Relaxed point defects in RbYSSe (R3m)

Each is one defect in a periodic cell, named by the atoms that it adds and removes. Nearby atoms may have rearranged, and its site needn't be the most stable one. Unless it was free, the lattice is the bulk crystal's, which may come from another functional.

Y in place of one S atom (Rb12S11Se12Y13, charge +2, atomic moments summing to 0.8 μB), loosely relaxed in r2SCAN:
48
Lattice="-8.2866 2.3921 -7.8053 -2.0716 -8.3724 -7.8053 -10.3582 1.1961 7.8053" pbc="T T T"
Y -10.685 -3.306 -11.94
S -12.454 -2.39 -10.152
S -6.383 -6.016 -10.147
S -8.401 -2.519 -10.148
Y -8.899 -5.136 -10.05
Rb -16.623 -4.784 -7.757
Rb -4.216 -4.768 -7.81
Rb -10.447 -1.258 -7.783
Rb -6.239 -1.267 -7.811
Rb -14.522 -1.207 -7.762
Rb -8.33 2.368 -7.756
Rb -12.467 -4.79 -7.747
Rb -8.111 -4.684 -7.185
Se -4.286 -7.228 -5.412
Se -8.403 -0.096 -5.412
Se -8.328 -7.215 -5.282
Se -14.52 -3.617 -5.34
Se -10.413 -3.603 -5.282
Se -12.483 -0.03 -5.336
Se -6.142 -3.545 -5.217
Se -18.792 -3.672 -5.146
Y -6.135 0.774 -4.134
Y -16.493 -2.346 -3.836
Y -10.464 1.136 -3.81
Y -14.475 -6.006 -3.745
Y -10.394 -6 -3.683
Y -6.285 -6.001 -3.688
Y -12.452 -2.414 -3.71
Y -8.341 -2.441 -3.688
Y -4.114 -2.376 -3.685
Y -14.531 1.189 -3.71
S -12.483 -4.797 -2.279
S -8.315 -4.8 -2.267
S -14.541 -1.218 -2.315
S -10.366 -1.185 -2.325
S -6.225 -1.217 -2.347
S -2.068 -1.193 -2.292
S -16.611 2.353 -2.28
S -12.424 2.382 -2.325
Rb -12.35 0.048 -0.07
Rb -10.382 -3.629 0.049
Rb -4.242 -0.045 0.023
Rb -8.311 -0.027 0.057
Se -12.423 -2.186 2.327
Se -14.321 1.1 2.329
Se -8.321 -2.392 2.466
Se -10.35 1.202 2.496
Y -10.369 -1.16 4.06

Y in place of one S atom (Rb12S11Se12Y13, charge +4, atomic moments summing to 0.8 μB), loosely relaxed in r2SCAN:
48
Lattice="-8.2866 2.3921 -7.8053 -2.0716 -8.3724 -7.8053 -10.3582 1.1961 7.8053" pbc="T T T"
Se -8.59 -4.901 -12.64
Y -9.912 -2.73 -11.625
Y -11.358 -5.401 -11.393
S -12.198 -2.692 -10.28
S -6.174 -6.016 -9.996
S -8.08 -2.151 -9.928
Rb -16.535 -4.803 -7.772
Rb -14.619 -1.369 -7.849
Rb -8.197 -4.735 -7.679
Rb -10.294 -1.148 -7.7
Rb -8.246 2.305 -7.74
Rb -12.5 -4.612 -7.561
Se -4.262 -7.024 -5.715
Se -12.743 -0.299 -5.525
Se -8.287 -7.228 -5.392
Se -14.658 -3.673 -5.254
Se -10.318 -3.523 -5.312
Se -6.205 -3.501 -5.308
Se -8.357 0.318 -4.842
Y -6.243 -5.968 -3.912
Y -14.607 1.14 -3.85
Y -10.296 -5.958 -3.765
Y -10.893 0.389 -3.806
Y -12.552 -2.66 -3.697
Y -4.108 -2.385 -3.746
Y -5.836 0.982 -3.67
Y -14.444 -6.038 -3.638
Y -8.278 -2.471 -3.634
Y -16.533 -2.387 -3.567
S -11.965 2.413 -2.476
S -12.406 -4.908 -2.259
S -8.217 -4.862 -2.348
S -6.168 -1.278 -2.265
S -2.039 -1.271 -2.296
S -14.451 -1.138 -2.322
S -16.433 2.451 -2.298
S -10.459 -1.528 -2.147
Rb -12.385 0.221 -0.061
Rb -14.419 -3.382 0.007
Rb -4.182 -0.15 0.03
Rb -10.386 -3.856 0.138
Rb -8.345 -0.169 0.106
Rb -16.496 0.121 0.144
Se -12.338 -1.969 2.283
Se -8.369 -2.493 2.5
Se -14.396 1.169 2.458
Se -10.309 1.301 2.451
Y -10.202 -0.949 4.097

Y in place of one Se atom (Rb12S12Se11Y13, charge +1, atomic moments summing to 1.5 μB), loosely relaxed in r2SCAN:
48
Lattice="-8.2866 2.3921 -7.8053 -2.0716 -8.3724 -7.8053 -10.3582 1.1961 7.8053" pbc="T T T"
Y -10.352 -3.59 -11.551
S -6.401 -5.874 -10.312
S -12.427 -2.417 -10.176
S -10.47 -5.969 -10.078
S -8.372 -2.281 -10.061
Rb -16.38 -4.925 -8.203
Rb -4.16 -4.784 -7.795
Rb -12.489 -4.745 -7.784
Rb -8.344 -4.731 -7.793
Rb -14.566 -1.291 -7.754
Rb -10.419 -1.155 -7.78
Rb -6.236 -1.087 -7.751
Se -4.078 -7.169 -5.408
Se -8.309 -7.14 -5.431
Se -10.419 -3.576 -5.388
Se -6.224 -3.551 -5.413
Se -12.463 -0.008 -5.406
Y -17.431 -4.284 -5.301
Se -14.644 -3.542 -5.301
Se -8.289 -0.024 -5.348
Y -6.185 -5.954 -3.867
Y -14.486 1.258 -3.853
Y -10.39 -5.962 -3.794
Y -8.348 -2.461 -3.781
Y -12.447 -2.37 -3.755
Y -4.166 -2.407 -3.768
Y -10.367 1.174 -3.815
Y -14.509 -5.975 -3.741
Y -16.488 -2.031 -3.413
Y -6.472 0.916 -3.428
S -12.378 2.398 -2.472
S -8.289 -4.822 -2.397
S -10.377 -1.201 -2.356
S -16.58 2.412 -2.398
S -12.474 -4.767 -2.347
S -2.116 -1.161 -2.341
S -6.255 -1.414 -2.205
S -14.351 -1.037 -2.217
Rb -10.385 -3.582 -0.013
Rb -4.145 0.033 0.012
Rb -12.378 0.042 0.057
Rb -8.369 -0.034 0.062
Se -12.446 -2.404 2.444
Se -10.413 1.24 2.443
Se -8.331 -2.387 2.469
Se -14.62 1.285 2.504
Y -10.41 -1.154 4.043
Rb -10.356 1.182 7.787

Y in place of one Se atom (Rb12S12Se11Y13, charge +3, atomic moments summing to 1.2 μB), loosely relaxed in r2SCAN:
48
Lattice="-8.2866 2.3921 -7.8053 -2.0716 -8.3724 -7.8053 -10.3582 1.1961 7.8053" pbc="T T T"
Y -10.466 -3.541 -11.512
S -6.446 -5.846 -10.42
S -12.464 -2.413 -10.151
S -10.44 -5.941 -10.118
S -8.38 -2.332 -10.116
Rb -16.42 -4.91 -8.266
Rb -12.484 -4.768 -7.783
Rb -4.185 -4.767 -7.787
Rb -8.347 -4.735 -7.791
Rb -14.541 -1.263 -7.759
Rb -10.4 -1.164 -7.768
Rb -6.268 -1.134 -7.758
Se -4.082 -7.151 -5.411
Se -8.322 -7.135 -5.433
Se -10.429 -3.573 -5.38
Se -6.23 -3.547 -5.41
Se -12.456 -0.01 -5.399
Y -17.198 -4.419 -5.282
Se -14.642 -3.528 -5.31
Se -8.27 0.004 -5.349
Y -6.226 -5.956 -3.877
Y -14.475 1.275 -3.861
Y -10.388 -5.967 -3.805
Y -8.348 -2.476 -3.793
Y -4.187 -2.459 -3.752
Y -10.378 1.198 -3.827
Y -14.401 -6.026 -3.667
Y -12.377 -2.325 -3.729
Y -16.457 -1.974 -3.391
Y -6.51 0.875 -3.402
S -12.384 2.413 -2.467
S -8.316 -4.817 -2.379
S -10.346 -1.181 -2.355
S -16.596 2.403 -2.389
S -12.466 -4.747 -2.326
S -2.137 -1.177 -2.343
S -6.262 -1.404 -2.21
S -14.351 -1.031 -2.218
Rb -10.388 -3.549 -0.014
Rb -4.155 0.028 0.028
Rb -0.022 -0.015 -0.016
Rb -12.371 0.053 0.049
Rb -8.379 -0.023 0.081
Se -12.463 -2.408 2.453
Se -8.331 -2.412 2.465
Se -10.426 1.234 2.45
Se -14.627 1.281 2.485
Y -10.409 -1.166 4.033

Y in place of one Se atom (Rb12S12Se11Y13, charge +5), loosely relaxed in r2SCAN:
48
Lattice="-8.2866 2.3921 -7.8053 -2.0716 -8.3724 -7.8053 -10.3582 1.1961 7.8053" pbc="T T T"
Y -10.596 -3.487 -11.393
S -6.588 -5.822 -10.501
S -8.345 -2.411 -10.175
S -10.435 -5.939 -10.119
S -12.55 -2.388 -10.097
Rb -16.424 -4.892 -8.313
Rb -12.503 -4.798 -7.779
Rb -4.163 -4.758 -7.787
Rb -8.355 -4.734 -7.775
Rb -10.347 -1.158 -7.769
Rb -6.263 -1.15 -7.791
Rb -14.55 -1.303 -7.729
Se -8.324 -7.153 -5.47
Se -4.035 -7.124 -5.416
Se -10.437 -3.571 -5.411
Se -6.214 -3.542 -5.428
Se -12.445 -0.021 -5.422
Se -8.138 0.157 -5.375
Se -14.759 -3.581 -5.34
Y -17.173 -4.583 -5.218
Y -6.259 -5.97 -3.908
Y -10.386 1.232 -3.867
Y -14.458 1.288 -3.886
Y -10.369 -5.982 -3.836
Y -8.34 -2.508 -3.843
Y -14.334 -6.091 -3.703
Y -4.184 -2.501 -3.748
Y -12.311 -2.298 -3.747
Y -16.357 -1.927 -3.354
Y -6.586 0.746 -3.239
S -12.384 2.411 -2.495
S -8.324 -4.804 -2.412
S -12.476 -4.738 -2.378
S -2.149 -1.199 -2.37
S -10.297 -1.148 -2.419
S -16.601 2.378 -2.421
S -6.275 -1.504 -2.174
S -14.307 -1.014 -2.217
Rb -10.395 -3.47 -0.118
Rb -12.341 0.044 0.034
Rb -4.137 0.007 0.037
Rb -8.384 -0.062 0.101
Se -10.408 1.195 2.433
Se -12.457 -2.466 2.458
Se -8.353 -2.508 2.452
Se -14.616 1.254 2.471
Y -10.414 -1.207 4.02
Rb -10.447 1.182 7.677

Y in place of one Se atom (Rb12S12Se11Y13, charge -1, atomic moments summing to 1.3 μB), loosely relaxed in r2SCAN:
48
Lattice="-8.2866 2.3921 -7.8053 -2.0716 -8.3724 -7.8053 -10.3582 1.1961 7.8053" pbc="T T T"
Y -10.281 -3.616 -11.554
S -10.39 -5.998 -10.127
S -12.441 -2.401 -10.142
S -6.176 -6.116 -9.925
S -8.38 -2.294 -9.928
Rb -16.473 -5.083 -8.071
Rb -12.481 -4.768 -7.787
Rb -10.434 -1.173 -7.755
Rb -8.353 -4.822 -7.74
Rb -4.096 -4.814 -7.73
Rb -6.214 -1.144 -7.73
Y -17.615 -2.985 -5.861
Se -8.318 -7.219 -5.363
Se -4.13 -7.186 -5.381
Se -10.411 -3.595 -5.361
Se -6.233 -3.601 -5.382
Se -12.488 -0.038 -5.384
Se -8.279 0.013 -5.375
Se -14.752 -3.559 -5.319
Se -16.667 -0.229 -5.32
Y -10.385 -5.998 -3.756
Y -6.193 -5.995 -3.79
Y -12.503 -2.395 -3.793
Y -8.287 -2.373 -3.787
Y -4.161 -2.405 -3.769
Y -14.537 1.133 -3.796
Y -10.341 1.204 -3.811
Y -14.57 -6.011 -3.734
Y -6.199 1.272 -3.736
Y -16.597 -2.41 -3.162
S -12.489 -4.781 -2.395
S -10.382 -1.161 -2.413
S -16.598 2.339 -2.396
S -12.407 2.352 -2.413
S -8.297 -4.793 -2.326
S -6.229 -1.204 -2.334
S -2.104 -1.215 -2.334
S -14.37 -1.119 -2.182
Rb -10.566 -3.358 -0.262
Rb -6.214 -3.591 -0.046
Rb -8.299 -0.054 0.019
Rb -12.363 0.04 0.049
Rb -0.053 -0.035 -0.027
Rb -4.159 -0.083 0.052
Se -12.417 -2.408 2.433
Se -14.513 1.218 2.434
Se -10.384 1.179 2.459
Y -10.418 -1.243 4.071

Y in place of one Se atom (Rb12S12Se11Y13, charge +2, atomic moments summing to 0.8 μB), loosely relaxed in r2SCAN:
48
Lattice="-8.2866 2.3921 -7.8053 -2.0716 -8.3724 -7.8053 -10.3582 1.1961 7.8053" pbc="T T T"
Y -10.389 -3.58 -11.545
S -6.393 -5.876 -10.343
S -12.435 -2.423 -10.171
S -10.469 -5.954 -10.075
S -8.382 -2.3 -10.078
Rb -16.388 -4.911 -8.26
Rb -4.167 -4.78 -7.795
Rb -12.497 -4.748 -7.783
Rb -8.345 -4.73 -7.782
Rb -14.557 -1.277 -7.765
Rb -10.403 -1.153 -7.77
Rb -6.251 -1.102 -7.75
Se -4.071 -7.162 -5.415
Se -8.314 -7.143 -5.435
Y -17.323 -4.367 -5.353
Se -10.43 -3.569 -5.381
Se -6.214 -3.545 -5.414
Se -12.461 -0.019 -5.408
Se -14.671 -3.528 -5.31
Se -8.266 0.003 -5.331
Y -6.198 -5.961 -3.88
Y -14.483 1.259 -3.863
Y -10.387 -5.966 -3.805
Y -8.336 -2.463 -3.789
Y -4.175 -2.447 -3.751
Y -10.376 1.188 -3.827
Y -14.469 -5.991 -3.683
Y -12.409 -2.341 -3.739
Y -16.5 -2.013 -3.376
Y -6.497 0.927 -3.372
S -12.378 2.401 -2.479
S -8.294 -4.818 -2.403
S -10.361 -1.193 -2.36
S -16.583 2.404 -2.402
S -12.467 -4.749 -2.35
S -2.134 -1.169 -2.346
S -6.255 -1.403 -2.207
S -14.362 -1.041 -2.223
Rb -10.381 -3.585 -0.011
Rb -12.383 0.049 0.049
Rb -4.144 0.028 0.025
Rb -8.385 -0.038 0.086
Se -10.434 1.247 2.448
Se -12.453 -2.405 2.456
Se -8.335 -2.41 2.48
Se -14.633 1.289 2.499
Y -10.408 -1.147 4.036
Rb -10.358 1.187 7.785

Y in place of one Se atom (Rb12S12Se11Y13, charge +4, atomic moments summing to 0.4 μB), loosely relaxed in r2SCAN:
48
Lattice="-8.2866 2.3921 -7.8053 -2.0716 -8.3724 -7.8053 -10.3582 1.1961 7.8053" pbc="T T T"
Y -10.492 -3.553 -11.511
S -6.513 -5.828 -10.478
S -12.47 -2.421 -10.154
S -10.433 -5.969 -10.134
S -8.362 -2.358 -10.15
Rb -16.465 -4.885 -8.292
Rb -12.483 -4.789 -7.808
Rb -4.178 -4.771 -7.791
Rb -8.359 -4.733 -7.792
Rb -14.542 -1.274 -7.775
Rb -10.396 -1.173 -7.78
Rb -6.287 -1.139 -7.775
Se -8.32 -7.141 -5.455
Se -4.081 -7.161 -5.423
Se -10.446 -3.578 -5.398
Se -6.223 -3.552 -5.424
Se -12.463 -0.025 -5.406
Se -8.264 0.01 -5.36
Se -14.644 -3.534 -5.338
Y -17.072 -4.527 -5.226
Y -6.232 -5.964 -3.895
Y -14.472 1.29 -3.88
Y -10.374 -5.975 -3.826
Y -8.356 -2.509 -3.82
Y -4.187 -2.5 -3.755
Y -10.403 1.199 -3.84
Y -14.337 -6.075 -3.673
Y -12.347 -2.321 -3.73
Y -16.421 -1.908 -3.396
Y -6.575 0.794 -3.381
S -12.4 2.41 -2.474
S -8.316 -4.821 -2.402
S -10.337 -1.188 -2.372
S -2.138 -1.193 -2.357
S -16.602 2.392 -2.417
S -12.465 -4.751 -2.345
S -6.282 -1.423 -2.206
S -14.362 -1.023 -2.218
Rb -10.382 -3.581 -0.023
Rb -12.365 0.04 0.033
Rb -4.151 0.008 0.024
Rb -8.384 -0.036 0.077
Se -8.33 -2.435 2.443
Se -10.418 1.217 2.432
Se -12.465 -2.426 2.451
Se -14.631 1.25 2.457
Y -10.408 -1.179 4.02
Rb -10.356 1.189 7.783

Y in place of one Rb atom (Rb11S12Se12Y13, charge +2), relaxed in r2SCAN:
48
Lattice="-8.2866 2.3921 -7.8053 -2.0716 -8.3724 -7.8053 -10.3582 1.1961 7.8053" pbc="T T T"
Y -10.356 -3.598 -11.681
S -10.354 -5.98 -10.26
S -6.286 -5.952 -10.196
S -12.446 -2.451 -10.222
S -8.298 -2.469 -10.196
Rb -16.396 -4.797 -7.766
Rb -12.409 -4.835 -7.795
Rb -8.349 -4.821 -7.811
Rb -4.193 -4.674 -7.787
Rb -10.422 -1.356 -7.798
Rb -6.143 -1.295 -7.788
Rb -14.524 -1.21 -7.793
Se -4.039 -7.232 -5.656
Se -18.74 -3.644 -5.655
Se -8.282 0.117 -5.655
Se -6.252 -3.61 -5.389
Se -12.455 -0.014 -5.385
Se -8.367 -7.203 -5.282
Se -14.434 -3.625 -5.274
Se -10.421 -3.646 -5.282
Y -10.308 1.226 -3.893
Y -6.22 1.201 -3.876
Y -6.238 -6.004 -3.811
Y -4.26 -2.46 -3.794
Y -16.566 -2.388 -3.803
Y -8.32 -2.402 -3.811
Y -12.417 -2.312 -3.763
Y -14.428 1.167 -3.76
Y -14.508 -5.988 -3.653
Y -10.363 -5.985 -3.646
S -8.245 -4.762 -2.356
S -14.488 -1.191 -2.352
S -6.275 -1.183 -2.417
S -10.326 -1.135 -2.419
S -12.361 2.389 -2.417
S -12.417 -5.02 -1.942
S -1.852 -1.071 -1.922
S -16.768 2.518 -1.945
Rb -10.281 -3.429 0.039
Rb -12.368 0.034 0.035
Rb -8.319 0.041 0.011
Rb -4.313 0.024 0.006
Se -12.426 -2.301 2.513
Se -8.285 -2.317 2.53
Se -14.42 1.153 2.511
Se -10.354 1.196 2.584
Y -10.365 -1.202 4.152
Y -10.356 1.196 7.611

Y in place of one Rb atom (Rb11S12Se12Y13, charge +1, atomic moments summing to 0.6 μB), loosely relaxed in r2SCAN:
48
Lattice="-8.2866 2.3921 -7.8053 -2.0716 -8.3724 -7.8053 -10.3582 1.1961 7.8053" pbc="T T T"
Y -10.353 -3.594 -11.678
S -10.356 -5.978 -10.241
S -6.282 -5.952 -10.185
S -8.301 -2.461 -10.172
S -12.43 -2.437 -10.195
Rb -16.438 -4.783 -7.769
Rb -12.413 -4.831 -7.792
Rb -8.329 -4.811 -7.8
Rb -4.183 -4.704 -7.78
Rb -10.42 -1.334 -7.79
Rb -6.156 -1.281 -7.78
Rb -14.522 -1.206 -7.792
Se -4.062 -7.226 -5.61
Se -18.722 -3.637 -5.612
Se -8.292 0.113 -5.631
Se -6.218 -3.593 -5.375
Se -12.47 -0.004 -5.375
Se -8.35 -7.197 -5.296
Se -14.446 -3.623 -5.278
Se -10.41 -3.633 -5.286
Y -10.326 1.226 -3.876
Y -6.219 1.203 -3.869
Y -6.222 -5.988 -3.808
Y -16.585 -2.391 -3.809
Y -8.291 -2.399 -3.809
Y -4.177 -2.423 -3.758
Y -12.43 -2.307 -3.764
Y -14.513 -5.994 -3.657
Y -10.366 -5.993 -3.664
Y -14.483 1.184 -3.732
S -8.244 -4.754 -2.359
S -6.261 -1.17 -2.397
S -10.329 -1.145 -2.411
S -12.372 2.4 -2.403
S -14.493 -1.19 -2.332
S -12.415 -5.028 -1.972
S -1.939 -1.118 -2.021
S -16.712 2.493 -2.014
Rb -10.293 -3.467 0.038
Rb -12.37 0.031 0.036
Rb -8.316 0.03 0.015
Rb -4.277 0.023 0.009
Se -12.414 -2.326 2.474
Se -8.292 -2.343 2.511
Se -14.428 1.164 2.485
Se -10.361 1.19 2.567
Y -10.369 -1.196 4.174
Y -10.361 1.162 7.528

One Rb vacancy (Rb22S23Se23Y23, charge -1), relaxed in r2SCAN:
91
Lattice="-12.4298 2.3921 -7.8053 -10.3582 -10.7645 0 -12.4298 4.7842 7.8053" pbc="T T T"
Se -18.66 -3.597 -5.36
Se -14.504 -3.571 -5.365
Se -24.851 -7.185 -5.295
Se -20.731 -7.188 -5.298
Se -22.791 -3.596 -5.34
Se -16.576 0 -5.343
Se -12.433 0.01 -5.294
Y -18.663 -5.991 -3.75
Y -14.503 -5.978 -3.771
Y -24.86 -2.396 -3.751
Y -20.72 -2.397 -3.754
Y -16.578 -2.395 -3.76
Y -18.647 1.201 -3.755
Y -6.212 1.197 -3.755
Y -26.921 -5.989 -3.744
Y -22.79 -5.998 -3.739
Y -12.431 -2.38 -3.746
Y -14.495 1.198 -3.74
Y -10.371 1.199 -3.737
S -18.629 -8.377 -2.31
S -14.493 -8.368 -2.346
S -29.019 -4.779 -2.329
S -24.865 -4.77 -2.306
S -20.715 -4.771 -2.309
S -16.571 -4.785 -2.334
S -12.429 -4.802 -2.333
S -26.933 -1.191 -2.333
S -22.789 -1.187 -2.329
S -18.651 -1.195 -2.329
S -14.519 -1.212 -2.309
S -10.347 -1.213 -2.303
S -6.196 -1.196 -2.326
S -20.728 2.404 -2.333
S -16.594 2.387 -2.305
S -12.434 2.388 -2.284
Rb -12.351 -7.309 0.023
Rb -8.361 -7.309 0.025
Rb -20.702 -7.176 0.025
Rb -16.543 -7.185 0.018
Rb -31.225 -3.589 0.026
Rb -26.963 -3.579 0.021
Rb -22.787 -3.573 0.023
Rb -18.633 -3.582 0.018
Rb -14.49 -3.615 0.024
Rb -10.358 -3.618 0.028
Rb -6.209 -3.597 0.025
Rb -29.011 0.008 0.021
Rb -24.862 0.028 0.018
Rb -20.728 0.026 0.021
Rb -16.582 -0.006 0.027
Rb -12.431 -0.018 0.027
Rb -8.257 -0.009 0.025
Rb -3.99 -0.001 0.023
Rb -18.674 3.601 0.027
Rb -14.515 3.591 0.029
Rb -26.86 3.723 0.025
Rb -22.862 3.728 0.026
Se -22.784 -5.976 2.415
Se -18.626 -5.969 2.425
Se -14.486 -5.992 2.449
Se -29.024 -2.393 2.443
Se -24.873 -2.381 2.421
Se -20.698 -2.381 2.428
Se -16.565 -2.393 2.449
Se -22.79 1.224 2.441
Se -18.649 1.195 2.449
Se -14.497 1.185 2.431
Se -10.357 1.184 2.427
Se -6.191 1.188 2.439
Se -16.584 4.794 2.434
Se -12.43 -2.398 2.452
Se -8.288 -2.396 2.453
Se -20.721 4.785 2.47
Y -24.842 -4.787 4.039
Y -20.727 -4.788 4.039
Y -16.571 -4.79 4.044
Y -22.788 -1.198 4.023
Y -18.642 -1.197 4.048
Y -14.499 -1.187 4.046
Y -10.36 -1.187 4.044
Y -16.559 2.4 4.032
Y -12.426 2.416 4.041
Y -8.289 2.4 4.023
Y -20.714 2.391 4.058
S -22.784 -3.57 5.4
S -14.506 3.589 5.407
S -10.343 3.587 5.402
S -18.643 -3.589 5.464
S -20.715 -0.014 5.478
S -16.563 0.007 5.476
S -12.428 0.01 5.465
